Relaxed surfaces of La2Pd2In (P4/mbm)

Miller indices refer to the conventional cell with roughly a = 7.9 Å, c = 4.0 Å. A slab's termination, or an adsorbate's site, needn't be the most stable one. Unless it was free, the lattice is the bulk crystal's, which may come from another functional.

A (201) slab (8 In, 16 La and 16 Pd atoms), relaxed in r2SCAN+rVV10:
40
Lattice="7.8744 0 0 0 11.1426 0 0 0 25.4218" pbc="T T F"
Pd 5.186 4.911 8.131
Pd 6.625 10.483 8.131
La 5.264 1.903 8.158
La 6.548 7.475 8.158
In 0.021 4.265 8.734
In 3.917 9.836 8.734
La 1.354 1.007 8.929
La 2.584 6.578 8.929
Pd 2.905 3.502 9.158
Pd 1.032 9.074 9.158
Pd 6.854 2.105 10.509
Pd 4.958 7.676 10.509
La 5.276 4.57 10.984
La 6.536 10.142 10.984
In 3.93 1.314 11.178
In 0.007 6.886 11.178
La 1.481 3.747 11.774
La 2.456 9.318 11.774
Pd 1.009 0.723 11.957
Pd 2.928 6.294 11.957
Pd 6.865 4.868 13.465
Pd 4.947 10.439 13.465
La 6.394 1.844 13.648
La 5.418 7.415 13.648
In 3.944 4.276 14.244
In 7.867 9.848 14.244
La 2.599 1.02 14.438
La 1.339 6.592 14.438
Pd 1.021 3.486 14.913
Pd 2.916 9.057 14.913
Pd 4.969 2.088 16.264
Pd 6.842 7.66 16.264
La 6.521 4.584 16.493
La 5.291 10.155 16.493
In 7.854 1.326 16.688
In 3.958 6.897 16.688
Pd 2.688 0.679 17.291
La 2.611 3.687 17.264
Pd 1.249 6.251 17.291
La 1.327 9.259 17.264

A (211) slab (16 In, 32 La and 32 Pd atoms), relaxed in r2SCAN+rVV10:
80
Lattice="11.1426 0 0 5.5777 16.7053 0 0 0 26.1446" pbc="T T F"
In 1.366 0.489 8.255
La 12.222 7.671 8.803
La 14.983 16.036 8.756
Pd 9.199 7.989 8.986
La 9.341 14.928 9.021
Pd 11.907 16.37 8.985
Pd 4.89 3.923 9.1
La 6.585 6.607 9.085
Pd 7.607 12.233 9.105
La 1.822 3.704 9.174
La 4.612 12.004 9.183
Pd 10.493 2.201 9.342
In 9.808 5.145 9.256
In 12.619 13.532 9.301
Pd 6.243 14.663 9.42
Pd 13.139 10.681 9.51
La 7.361 2.559 9.639
Pd 3.406 6.196 9.588
La 10.138 10.897 9.645
In 4.115 1.358 10.209
In 7.002 9.743 10.411
Pd 7.685 4.85 11.289
La 3.777 8.553 11.34
Pd 10.482 13.185 11.313
Pd 9.061 0.708 11.355
Pd 11.833 9.023 11.387
La 0.96 0.161 11.466
In 15.257 14.347 11.616
In 12.499 6.032 11.728
La 12.122 15.889 11.735
La 9.326 7.501 11.754
La 4.601 4.572 11.88
La 7.352 12.998 11.863
Pd 2.073 3.02 12.005
Pd 6.259 7.216 11.998
Pd 4.845 11.382 11.96
Pd 9.074 15.557 12.01
La 10.197 3.465 12.226
La 12.934 11.816 12.29
In 9.699 10.671 13.034
In 7.034 2.326 13.111
La 3.799 1.182 13.855
La 6.536 9.533 13.919
Pd 10.474 5.782 14.147
Pd 3.518 9.978 14.139
Pd 13.237 14.146 14.135
Pd 0.745 1.616 14.185
La 9.381 0 14.282
La 12.132 8.426 14.264
La 7.407 5.497 14.391
In 4.234 6.966 14.417
La 10.188 13.814 14.41
In 7.054 15.356 14.528
La 4.631 12.837 14.678
Pd 4.9 3.975 14.758
La 1.814 4.444 14.804
Pd 7.672 12.29 14.79
Pd 11.829 16.518 14.832
Pd 9.048 8.148 14.856
In 9.731 3.254 15.734
In 12.619 11.64 15.936
La 6.595 2.101 16.499
La 9.372 10.438 16.506
Pd 3.595 2.317 16.635
Pd 13.327 6.801 16.557
Pd 16.068 15.04 16.725
Pd 6.24 10.797 16.802
In 9.692 16.171 16.844
In 6.925 7.853 16.888
Pd 9.127 0.765 17.04
La 0.979 0.994 16.961
Pd 11.843 9.075 17.044
La 3.769 9.294 16.97
La 10.148 6.391 17.06
La 12.97 14.775 17.123
Pd 7.534 5.009 17.158
Pd 10.404 13.333 17.16
La 4.511 5.327 17.342
La 7.328 13.667 17.389
In 4.224 12.509 17.889

A (310) slab (10 In, 20 La and 20 Pd atoms), relaxed in r2SCAN+rVV10:
50
Lattice="3.9418 0 0 0 24.9012 0 0 0 26.8169" pbc="T T F"
La 0 14.597 8.044
Pd 1.971 22.448 8.008
La 0 10.271 8.31
Pd 1.971 2.27 8.535
In 1.971 5.145 8.551
Pd 1.971 8.027 8.632
In 1.971 17.394 8.581
La 0 24.572 8.663
La 0 20.372 8.802
Pd 1.971 12.335 9.048
Pd 1.971 14.934 10.228
La 0 3.028 10.549
La 0 7.171 10.576
Pd 1.971 19.367 10.713
Pd 1.971 0.58 10.775
In 1.971 22.482 10.82
In 1.971 9.958 11.046
La 0 16.892 11.34
La 0 12.786 11.457
Pd 1.971 4.939 11.649
La 0 24.561 12.796
Pd 1.971 7.509 12.899
La 0 20.455 12.896
Pd 1.971 18.08 13.348
In 1.971 2.49 13.408
In 1.971 14.941 13.408
Pd 1.971 11.801 13.469
La 0 9.426 13.921
Pd 1.971 22.372 13.918
La 0 5.32 14.021
Pd 1.971 0.041 15.168
La 0 17.095 15.359
La 0 12.989 15.477
In 1.971 19.924 15.771
Pd 1.971 4.401 16.042
In 1.971 7.399 15.997
Pd 1.971 10.515 16.104
La 0 22.711 16.24
La 0 1.952 16.268
Pd 1.971 14.947 16.589
Pd 1.971 17.546 17.769
La 0 9.509 18.015
La 0 5.31 18.154
In 1.971 12.487 18.236
Pd 1.971 21.855 18.185
Pd 1.971 2.71 18.282
In 1.971 24.737 18.265
La 0 19.61 18.507
Pd 1.971 7.433 18.809
La 0 15.284 18.773

A (211) slab (8 In, 16 La and 16 Pd atoms), relaxed in r2SCAN+rVV10 with the first 18 atoms held:
40
Lattice="8.8059 0 0 -3.5289 10.569 0 0 0 25.2951" pbc="T T F"
La 8.284 0.868 11.296
Pd 1.775 5.753 11.423
Pd 5.295 8.362 11.454
La -1.251 6.498 11.682
La 2.999 2.906 11.837
In -0.89 9.987 11.759
Pd 5.259 1.043 12.065
Pd -0.026 3.651 12.095
La 2.27 8.536 12.223
In 4.395 5.878 13.072
La 6.52 3.219 13.922
Pd 0.01 8.104 14.05
Pd 7.06 0.144 14.08
La 5.791 8.849 14.308
In 0.874 1.769 14.385
La 1.235 5.257 14.463
Pd 3.494 3.394 14.691
Pd -1.791 6.002 14.721
In 7.933 1.103 8.123
La -2.294 9.097 8.811
La 0.51 4.127 9.034
Pd -1.656 6.095 8.954
Pd 3.587 3.362 9.076
La 4.723 0.566 9.201
In 0.863 7.649 9.248
Pd 1.711 1.282 9.384
Pd 3.432 9.235 9.351
La 4.057 6.163 9.677
In 6.22 3.504 10.227
La 4.031 0.307 14.823
In 2.632 8.203 15.777
La 4.745 5.595 16.49
Pd -1.907 10.514 16.577
Pd 5.441 2.703 16.659
La 7.54 0.648 16.889
In -0.839 4.124 16.931
La -0.487 7.63 17.013
Pd 5.204 8.412 17.085
Pd 1.66 5.601 17.208
La 2.301 2.608 17.319

A (210) slab (12 In, 24 La and 24 Pd atoms), relaxed in r2SCAN+rVV10:
60
Lattice="3.9418 0 0 0 35.2156 0 0 0 26.2047" pbc="T T F"
In 1.971 33.357 7.94
Pd 1.971 12.732 8.403
Pd 1.971 30.616 8.39
Pd 1.971 26.057 8.517
Pd 1.971 8.366 8.58
La 0 28.221 8.904
La 0 10.539 9.005
La 0 0.703 9.394
La 0 18.462 9.542
La 0 24.133 9.603
La 0 6.464 9.66
In 1.971 21.237 9.732
In 1.971 3.549 9.754
La 0 14.198 10.194
La 0 31.781 10.288
Pd 1.971 16.359 10.814
Pd 1.971 33.947 10.807
Pd 1.971 29.435 10.924
Pd 1.971 11.887 11.014
In 1.971 26.498 11.317
In 1.971 8.866 11.383
Pd 1.971 1.375 11.65
Pd 1.971 5.7 11.701
Pd 1.971 19.058 11.676
Pd 1.971 23.401 11.661
La 0 3.363 12.596
La 0 21.068 12.587
La 0 28.775 13.037
La 0 11.199 13.08
In 1.971 14.086 13.102
La 0 16.973 13.125
In 1.971 31.694 13.102
La 0 34.613 13.168
La 0 7.104 13.618
La 0 24.809 13.608
Pd 1.971 4.771 14.544
Pd 1.971 9.114 14.528
Pd 1.971 22.473 14.504
Pd 1.971 26.797 14.554
In 1.971 19.306 14.822
In 1.971 1.674 14.887
Pd 1.971 16.286 15.19
Pd 1.971 33.953 15.281
Pd 1.971 11.814 15.391
Pd 1.971 29.441 15.398
La 0 31.607 15.917
La 0 13.974 16.01
In 1.971 6.935 16.473
La 0 21.709 16.545
In 1.971 24.624 16.451
La 0 4.039 16.602
La 0 9.71 16.662
La 0 27.47 16.811
La 0 17.633 17.199
La 0 35.167 17.301
Pd 1.971 19.806 17.625
Pd 1.971 2.115 17.688
Pd 1.971 15.44 17.802
Pd 1.971 32.772 17.815
In 1.971 30.031 18.264

A (110) slab (6 In, 12 La and 12 Pd atoms), relaxed in r2SCAN+rVV10 with the first 12 atoms held:
30
Lattice="3.9418 0 0 0 11.1361 0 0 0 31.8028" pbc="T T F"
Pd 1.971 8.352 12.847
La 0 2.784 13.388
In 1.971 0 14.207
In 1.971 5.568 14.207
La 0 8.352 15.025
Pd 1.971 2.784 15.567
La 0 0.819 16.991
La 0 4.75 16.991
Pd 1.971 6.928 16.991
Pd 1.971 9.776 16.991
Pd 1.971 2.784 18.415
La 0 8.352 18.956
La 0 8.352 7.923
In 1.971 5.629 8.776
In 1.971 11.075 8.776
La 0 2.784 9.361
Pd 1.971 8.352 9.941
Pd 1.971 1.395 11.306
Pd 1.971 4.173 11.306
La 0 6.371 11.489
La 0 10.333 11.489
In 1.971 5.622 19.826
In 1.971 11.082 19.826
La 0 2.784 20.577
Pd 1.971 8.352 21.111
Pd 1.971 1.403 22.327
Pd 1.971 4.165 22.327
La 0 6.371 22.597
La 0 10.333 22.597
Pd 1.971 8.352 23.825

A (210) slab (6 In, 12 La and 12 Pd atoms), relaxed in r2SCAN+rVV10 with the first 12 atoms held:
30
Lattice="3.9418 0 0 0 17.6078 0 0 0 25.7949" pbc="T T F"
Pd 1.971 11.875 10.932
In 1.971 8.804 11.342
Pd 1.971 1.351 11.792
Pd 1.971 5.733 11.751
La 0 3.418 12.481
La 0 11.186 12.999
In 1.971 14.086 13.102
La 0 16.986 13.206
La 0 7.147 13.724
Pd 1.971 9.214 14.413
Pd 1.971 4.832 14.453
In 1.971 1.761 14.863
In 1.971 15.75 7.956
Pd 1.971 13 8.386
Pd 1.971 8.41 8.566
La 0 10.575 8.933
La 0 0.696 9.457
In 1.971 3.543 9.723
La 0 6.467 9.661
La 0 14.177 10.273
Pd 1.971 16.349 10.819
Pd 1.971 16.293 15.238
Pd 1.971 11.869 15.35
La 0 13.99 16.035
La 0 4.134 16.547
In 1.971 7.034 16.503
La 0 9.803 16.622
La 0 0.059 17.23
Pd 1.971 2.252 17.652
Pd 1.971 15.467 17.844
